Relaxed point defects in Bi4Ge3O12 (I-43d)

Each is one defect in a periodic cell, named by the atoms that it adds and removes. Nearby atoms may have rearranged, and its site needn't be the most stable one. Unless it was free, the lattice is the bulk crystal's, which may come from another functional.

One O vacancy (Bi16Ge12O47), relaxed in r2SCAN:
75
Lattice="0 0 -10.5432 0 10.5432 0 10.5432 10.5432 -10.5432" pbc="T T T"
Bi 9.652 14.94 -20.165
O 9.866 17.144 -18.842
O 9.822 14.466 -18.047
Bi 7.062 12.234 -17.532
O 7.542 16.542 -17.158
O 7.243 10.1 -17.125
Bi 9.656 16.621 -16.733
O 9.292 18.799 -16.49
O 9.32 12.324 -16.324
Ge 7.957 9.178 -15.814
O 6.622 12.417 -15.398
O 6.629 8.284 -15.099
Bi 4.38 9.603 -14.883
Bi 6.211 16.701 -14.903
O 8.679 10.096 -14.506
Ge 5.301 13.147 -14.498
O 8.334 16.513 -14.502
Bi 8.878 12.243 -14.185
O 10.156 14.489 -13.997
O 4.548 11.855 -13.568
O 6.014 14.466 -13.593
Ge 9.25 15.767 -13.203
O 6.04 6.596 -12.779
O 4.562 9.201 -12.76
O 10.141 17.073 -12.441
Bi 8.81 8.819 -12.253
Ge 5.287 7.886 -11.857
O 8.638 10.943 -11.863
O 8.331 15.009 -11.918
O 1.892 4.861 -11.85
O 2.218 11.225 -11.805
Bi 6.211 14.887 -11.468
Bi 4.341 11.454 -11.44
O 6.58 12.755 -11.26
O 3.932 13.572 -11.288
O 3.987 7.142 -10.948
O 6.583 8.627 -10.937
Ge 2.643 3.962 -10.555
Ge 7.915 11.859 -10.558
O 1.323 7.246 -10.134
O 9.236 19.196 -10.11
O 1.325 3.091 -9.793
O 9.203 12.802 -9.83
Bi 0.852 1.009 -9.415
O 3.404 4.866 -9.256
O 7.516 15.14 -9.25
Ge 0.011 7.944 -9.198
O 7.215 10.943 -9.231
O 2.992 11.41 -9.022
Bi 3.553 6.983 -8.824
Bi 6.991 8.82 -8.814
O 4.847 9.28 -8.673
O 5.677 6.595 -8.597
O 0.689 9.252 -8.225
Ge 6.609 15.819 -7.915
Ge 3.964 10.546 -7.844
O 5.731 14.492 -7.185
O 4.919 11.808 -7.09
Bi 3.606 14.047 -7.021
Ge 0.085 2.433 -6.848
O 3.402 5.641 -6.59
O 3.05 9.794 -6.547
Bi 0.921 9.513 -6.063
O 1.386 7.467 -5.996
O 1.359 3.149 -5.783
Ge 2.692 6.535 -5.266
O 4.007 13.873 -4.891
O 3.971 7.465 -4.514
O 1.905 5.609 -4.017
O 2.245 9.74 -3.888
Bi 1.728 3.462 -3.66
O 0.452 1.259 -3.372
Ge 1.329 10.505 -2.585
O 0.392 9.192 -1.905
Bi 1.712 6.972 -1.723
